Relaxed structures: Im-3m Li(100) on P6/mmm ZrB2(10-11)

6 cells of Li(100) on 5 of ZrB2(10-11), with [01-1] along [2-1-1-3]; the film is strained by +1.8% and −3.8% in the plane and +2.2% along its normal. The learned potential PET-MAD placed the film on the substrate, for up to three pairs of terminations. DFT then relaxed up to 6 Å on each side of the interface, with the rest of the substrate held and the rest of the film rigid, and the same atoms of each slab alone.

The interface (B60Li42Zr30), relaxed in r2SCAN+rVV10:
132
Lattice="1.5823 4.4825 0 -14.2406 4.4825 0 0 0 38.4" pbc="T T F"
B -6.328 2.47 7.611
B -3.163 2.47 7.611
B 0.002 2.47 7.611
B -11.074 6.952 7.611
B -7.91 6.952 7.611
Zr -1.582 0.571 7.858
Zr -12.658 5.054 7.858
Zr -9.493 5.054 7.858
Zr -6.329 5.054 7.858
Zr -3.164 5.054 7.858
B -7.91 3.08 8.088
B -4.745 3.08 8.088
B -1.581 3.08 8.088
B -12.657 7.563 8.088
B -9.492 7.563 8.088
B -11.075 4.227 9.637
B -7.911 4.227 9.637
B -4.746 4.227 9.637
B -1.582 4.227 9.637
B -12.658 8.71 9.637
Zr -6.33 2.265 10.033
Zr -3.165 2.265 10.033
Zr 0 2.265 10.033
Zr -11.076 6.747 10.033
Zr -7.912 6.747 10.033
B -12.659 4.79 10.342
B -9.494 4.79 10.342
B -6.329 4.79 10.342
B -3.165 4.79 10.342
B 0 4.79 10.342
B -1.582 1.422 11.812
B -12.658 5.905 11.812
B -9.493 5.905 11.812
B -6.329 5.905 11.812
B -3.164 5.905 11.812
Zr -11.076 3.949 12.167
Zr -7.911 3.949 12.167
Zr -4.747 3.949 12.167
Zr -1.582 3.949 12.167
Zr -12.658 8.432 12.167
B -3.165 1.976 12.524
B 0 1.976 12.524
B -11.076 6.459 12.524
B -7.911 6.459 12.524
B -4.747 6.459 12.524
B -9.494 3.093 13.97
B -6.329 3.093 13.97
B -3.165 3.093 13.97
B 0 3.093 13.97
B -11.076 7.576 13.97
Zr -1.583 1.13 14.332
Zr -12.657 5.612 14.332
Zr -9.492 5.613 14.333
Zr -6.328 5.614 14.333
Zr -3.164 5.614 14.333
B -11.075 3.656 14.687
B -7.91 3.657 14.687
B -4.746 3.657 14.686
B -1.583 3.655 14.686
B -12.657 8.137 14.687
B 0 0.287 16.148
B -1.584 4.77 16.148
B -11.075 4.771 16.151
B -7.909 4.772 16.152
B -4.747 4.772 16.151
Zr -6.326 2.82 16.499
Zr -3.165 2.817 16.5
Zr 0 2.815 16.498
Zr -11.073 7.299 16.5
Zr -7.908 7.302 16.499
B -1.583 0.853 16.859
B -12.656 5.336 16.865
B -9.489 5.34 16.864
B -6.325 5.342 16.867
B -3.165 5.34 16.865
B -1.589 1.985 18.33
B -12.658 6.473 18.327
B -9.488 6.475 18.335
B -6.324 6.473 18.343
B -4.748 1.988 18.358
Zr -0.006 0.036 18.634
Zr -11.069 4.522 18.636
Zr -7.907 4.52 18.634
Zr -4.746 4.518 18.627
Zr -1.587 4.514 18.619
B -0.011 2.547 18.972
B -6.325 2.559 18.978
B -3.167 2.552 18.985
B -11.07 7.04 18.981
B -7.905 7.037 18.974
Li -1.631 1.748 20.492
Li -9.427 6.28 20.502
Li -12.681 6.364 20.474
Li -6.302 6.447 20.522
Li -4.798 1.883 20.6
Li -11.017 8.212 21.158
Li -0.096 3.581 21.282
Li -3.059 3.775 21.285
Li -9.539 3.665 21.548
Li -6.268 4.035 21.456
Li 0.02 0.724 22.676
Li -11.135 5.924 22.683
Li -2.821 1.113 23.354
Li -8.267 5.536 23.472
Li -6.901 2.247 23.585
Li -4.082 4.022 23.82
Li 0.839 2.787 23.989
Li -11.755 3.748 24.001
Li 0.054 0.243 25.675
Li -4.693 1.737 25.675
Li -9.44 3.231 25.675
Li -1.529 3.231 25.675
Li -6.275 4.726 25.675
Li -11.022 6.22 25.675
Li -2.322 0.992 27.395
Li -7.069 2.486 27.395
Li 0.842 2.486 27.395
Li -11.816 3.981 27.395
Li -3.905 3.981 27.395
Li -8.651 5.475 27.395
Li 0.051 0.251 29.116
Li -4.696 1.746 29.116
Li -9.443 3.24 29.116
Li -1.532 3.24 29.116
Li -6.279 4.734 29.116
Li -11.025 6.228 29.116
Li -2.327 1 30.997
Li -7.074 2.495 30.997
Li 0.838 2.495 30.997
Li -11.82 3.989 30.997
Li -3.909 3.989 30.997
Li -8.656 5.483 30.997

The strained slab of Im-3m Li(100) alone (Li42), relaxed in r2SCAN+rVV10:
42
Lattice="1.5823 4.4825 0 -14.2406 4.4825 0 0 0 24" pbc="T T F"
Li -2.294 0.972 6.623
Li -7.041 2.466 6.623
Li 0.871 2.466 6.623
Li -11.788 3.96 6.623
Li -3.876 3.96 6.623
Li -8.623 5.455 6.623
Li -4.666 1.717 8.481
Li -9.412 3.211 8.481
Li -1.501 3.211 8.481
Li -14.159 4.705 8.481
Li -6.248 4.705 8.481
Li -10.995 6.2 8.481
Li -2.29 0.967 10.235
Li -7.037 2.461 10.235
Li -11.784 3.955 10.235
Li -3.872 3.955 10.235
Li -8.619 5.449 10.235
Li -13.366 6.944 10.235
Li -4.662 1.711 12
Li -9.408 3.205 12
Li -1.497 3.205 12
Li -14.155 4.7 12
Li -6.244 4.7 12
Li -10.991 6.194 12
Li -2.291 0.966 13.721
Li -7.037 2.461 13.721
Li -11.784 3.955 13.721
Li -3.873 3.955 13.721
Li -8.62 5.449 13.721
Li -13.367 6.943 13.721
Li -4.665 1.72 15.441
Li -9.412 3.214 15.441
Li -1.5 3.214 15.441
Li -14.158 4.708 15.441
Li -6.247 4.708 15.441
Li -10.994 6.202 15.441
Li -2.295 0.975 17.322
Li -7.042 2.469 17.322
Li 0.869 2.469 17.322
Li -11.789 3.963 17.322
Li -3.878 3.963 17.322
Li -8.624 5.457 17.322
